Relaxed structures: Fm-3m Al(100) on P6/mmm VB2(10-11)

12 cells of Al(100) on 8 of VB2(10-11), with [010] along [10-1-2]; the film is strained by +0.1% and −0.3% in the plane and +0.2% along its normal. The learned potential PET-MAD placed the film on the substrate, for up to three pairs of terminations. DFT then relaxed up to 6 Å on each side of the interface, with the rest of the substrate held and the rest of the film rigid, and the same atoms of each slab alone.

The interface (Al72B96V48), relaxed in r2SCAN+rVV10:
216
Lattice="0 7.9332 0 -11.9423 0 0 0 0 35.84" pbc="T T F"
B -8.956 1.213 6.795
B -5.97 1.213 6.795
B -2.985 1.213 6.795
B 0.001 1.213 6.795
B -10.449 5.179 6.795
B -7.463 5.179 6.795
B -4.477 5.179 6.795
B -1.492 5.179 6.795
B -10.449 1.85 7.22
B -7.464 1.85 7.22
B -4.478 1.85 7.22
B -1.492 1.85 7.22
V -8.957 3.562 7.217
V -5.971 3.562 7.217
V -2.986 3.562 7.217
V 0 3.562 7.217
B -8.957 5.816 7.22
B -5.971 5.816 7.22
B -2.985 5.816 7.22
B 0 5.816 7.22
V -10.45 7.529 7.217
V -7.464 7.529 7.217
V -4.479 7.529 7.217
V -1.493 7.529 7.217
B -10.449 2.905 8.718
B -7.464 2.905 8.718
B -4.478 2.905 8.718
B -1.492 2.905 8.718
B -8.956 6.872 8.718
B -5.971 6.872 8.718
B -2.985 6.872 8.718
B 0 6.872 8.718
V -8.956 1.208 9.09
V -5.97 1.208 9.09
V -2.985 1.208 9.09
V 0.001 1.208 9.09
V -10.449 5.175 9.09
V -7.463 5.175 9.09
V -4.478 5.175 9.09
V -1.492 5.175 9.09
B -8.957 3.472 9.381
B -5.971 3.472 9.381
B -2.985 3.472 9.381
B 0 3.472 9.381
B -10.449 7.438 9.381
B -7.464 7.438 9.381
B -4.478 7.438 9.381
B -1.493 7.438 9.381
B -10.45 0.622 10.693
B -7.464 0.622 10.693
B -4.479 0.622 10.693
B -1.493 0.622 10.693
B -8.957 4.589 10.693
B -5.972 4.589 10.693
B -2.986 4.589 10.693
B 0 4.589 10.693
V -10.45 2.877 11.014
V -7.464 2.877 11.014
V -4.478 2.877 11.014
V -1.493 2.877 11.014
V -8.957 6.844 11.014
V -5.971 6.844 11.014
V -2.986 6.844 11.014
V 0 6.844 11.014
B -8.957 1.175 11.341
B -5.971 1.175 11.341
B -2.986 1.175 11.341
B 0 1.175 11.341
B -10.45 5.141 11.341
B -7.464 5.141 11.341
B -4.478 5.141 11.341
B -1.493 5.141 11.341
B -8.957 2.298 12.648
B -5.971 2.298 12.648
B -2.986 2.298 12.648
B 0 2.298 12.648
B -10.45 6.265 12.648
B -7.464 6.265 12.648
B -4.478 6.265 12.648
B -1.493 6.265 12.648
V -10.449 0.599 12.964
V -7.464 0.599 12.964
V -4.478 0.599 12.964
V -1.493 0.599 12.964
V -8.956 4.566 12.966
V -5.971 4.564 12.966
V -2.987 4.566 12.966
V 0 4.563 12.962
B -10.448 2.855 13.304
B -7.465 2.856 13.308
B -4.478 2.856 13.308
B -1.494 2.855 13.304
B -8.956 6.822 13.305
B -5.971 6.821 13.307
B -2.986 6.822 13.305
B 0 6.821 13.307
B -8.959 0.015 14.604
B -5.971 0.017 14.607
B -2.984 0.015 14.604
B 0 0.015 14.615
B -10.444 3.983 14.603
B -7.464 3.983 14.615
B -4.478 3.983 14.615
B -1.498 3.983 14.603
V -8.958 2.282 14.94
V -5.971 2.282 14.937
V -2.985 2.282 14.94
V 0 2.277 14.934
V -10.449 6.248 14.934
V -7.463 6.246 14.944
V -4.479 6.246 14.944
V -1.493 6.248 14.934
B -10.453 0.576 15.274
B -7.467 0.581 15.266
B -4.476 0.581 15.267
B -1.49 0.575 15.274
B -8.952 4.549 15.282
B -5.971 4.541 15.277
B -2.99 4.549 15.282
B 0 4.546 15.252
B -10.452 1.677 16.645
B -7.469 1.686 16.636
B -4.473 1.686 16.638
B -1.49 1.678 16.644
B -5.971 5.648 16.634
B 0 5.654 16.608
B -8.952 5.645 16.679
B -2.991 5.645 16.68
V -10.459 3.943 16.785
V -7.46 3.949 16.828
V -4.483 3.949 16.826
V -1.483 3.943 16.785
V -8.961 7.905 16.787
V -5.971 7.923 16.805
V -2.981 7.905 16.788
V 0 7.921 16.842
B -8.972 2.253 17.249
B -2.969 2.254 17.25
B 0 2.276 17.226
B -10.455 6.207 17.24
B -1.487 6.207 17.239
B -5.971 2.242 17.251
B -7.444 6.241 17.257
B -4.499 6.24 17.258
Al -11.936 5.075 18.833
Al -7.79 1.152 18.888
Al -4.134 1.155 18.894
Al -5.963 3.369 19.133
Al -10.038 7.281 19.135
Al -1.888 7.286 19.133
Al -11.931 1.279 19.241
Al -9.811 3.17 19.166
Al -2.108 3.162 19.167
Al -7.986 5.193 19.17
Al -3.933 5.189 19.162
Al -5.958 7.021 19.179
Al -9.93 1.231 21.121
Al -5.961 1.23 21.052
Al -1.992 1.229 21.124
Al -7.933 3.182 21.128
Al -3.988 3.183 21.128
Al -11.932 3.283 21.112
Al -9.951 5.215 21.067
Al -1.97 5.214 21.065
Al -11.932 7.147 21.128
Al -7.957 7.214 21.107
Al -3.964 7.211 21.107
Al -5.96 5.168 21.167
Al -11.931 1.235 23.111
Al -7.928 1.228 23.129
Al -3.993 1.228 23.128
Al -9.938 3.223 23.119
Al -1.983 3.222 23.119
Al -11.932 5.202 23.135
Al -7.974 5.198 23.116
Al -3.946 5.198 23.117
Al -9.948 7.188 23.138
Al -5.96 7.181 23.113
Al -1.972 7.188 23.139
Al -5.961 3.215 23.155
Al -9.941 1.231 25.127
Al -5.96 1.231 25.127
Al -1.98 1.231 25.127
Al -11.931 3.215 25.127
Al -7.951 3.215 25.127
Al -3.97 3.215 25.127
Al -9.941 5.198 25.127
Al -5.96 5.198 25.127
Al -1.98 5.198 25.127
Al -11.931 7.181 25.127
Al -7.951 7.181 25.127
Al -3.97 7.181 25.127
Al -11.932 1.23 27.142
Al -7.951 1.23 27.142
Al -3.97 1.23 27.142
Al -9.941 3.213 27.142
Al -5.961 3.213 27.142
Al -1.98 3.213 27.142
Al -11.932 5.197 27.142
Al -7.951 5.197 27.142
Al -3.97 5.197 27.142
Al -9.941 7.18 27.142
Al -5.961 7.18 27.142
Al -1.98 7.18 27.142
Al -9.94 1.229 29.173
Al -5.959 1.229 29.173
Al -1.979 1.229 29.173
Al -11.93 3.212 29.173
Al -7.95 3.212 29.173
Al -3.969 3.212 29.173
Al -9.94 5.196 29.173
Al -5.959 5.196 29.173
Al -1.979 5.196 29.173
Al -11.93 7.179 29.173
Al -7.95 7.179 29.173
Al -3.969 7.179 29.173

The strained slab of Fm-3m Al(100) alone (Al72), relaxed in r2SCAN+rVV10:
72
Lattice="0 7.9332 0 -11.9423 0 0 0 0 24" pbc="T T F"
Al -11.927 1.229 6.943
Al -7.946 1.229 6.943
Al -3.966 1.229 6.943
Al -9.936 3.213 6.943
Al -5.956 3.213 6.943
Al -1.975 3.212 6.943
Al -11.927 5.196 6.943
Al -7.946 5.196 6.943
Al -3.966 5.196 6.943
Al -9.937 7.179 6.943
Al -5.956 7.179 6.943
Al -1.975 7.179 6.943
Al -9.937 1.229 8.973
Al -5.956 1.229 8.973
Al -1.975 1.229 8.973
Al -11.928 3.212 8.973
Al -7.947 3.212 8.973
Al -3.966 3.212 8.973
Al -9.937 5.196 8.973
Al -5.956 5.196 8.974
Al -1.976 5.196 8.973
Al -11.927 7.179 8.973
Al -7.947 7.179 8.973
Al -3.966 7.179 8.973
Al -11.928 1.229 11.002
Al -7.947 1.229 11.002
Al -3.966 1.229 11.002
Al -9.938 3.213 11.002
Al -5.957 3.213 11.002
Al -1.976 3.213 11.002
Al -11.928 5.196 11.002
Al -7.947 5.196 11.002
Al -3.966 5.196 11.002
Al -9.938 7.179 11.002
Al -5.957 7.179 11.002
Al -1.976 7.179 11.002
Al -9.939 1.229 13.01
Al -5.958 1.229 13.01
Al -1.977 1.229 13.01
Al -11.929 3.213 13.01
Al -7.948 3.213 13.01
Al -3.967 3.213 13.01
Al -9.939 5.196 13.01
Al -5.958 5.196 13.01
Al -1.977 5.196 13.01
Al -11.929 7.179 13.01
Al -7.948 7.179 13.01
Al -3.967 7.179 13.01
Al -11.929 1.228 15.025
Al -7.949 1.228 15.025
Al -3.968 1.228 15.025
Al -9.939 3.212 15.025
Al -5.958 3.212 15.025
Al -1.977 3.212 15.025
Al -11.929 5.195 15.025
Al -7.949 5.195 15.025
Al -3.968 5.195 15.025
Al -9.939 7.178 15.025
Al -5.958 7.178 15.025
Al -1.977 7.178 15.025
Al -9.938 1.227 17.056
Al -5.957 1.227 17.056
Al -1.976 1.227 17.056
Al -11.928 3.211 17.056
Al -7.947 3.211 17.056
Al -3.966 3.211 17.056
Al -9.938 5.194 17.056
Al -5.957 5.194 17.056
Al -1.976 5.194 17.056
Al -11.928 7.177 17.056
Al -7.947 7.177 17.056
Al -3.966 7.177 17.056
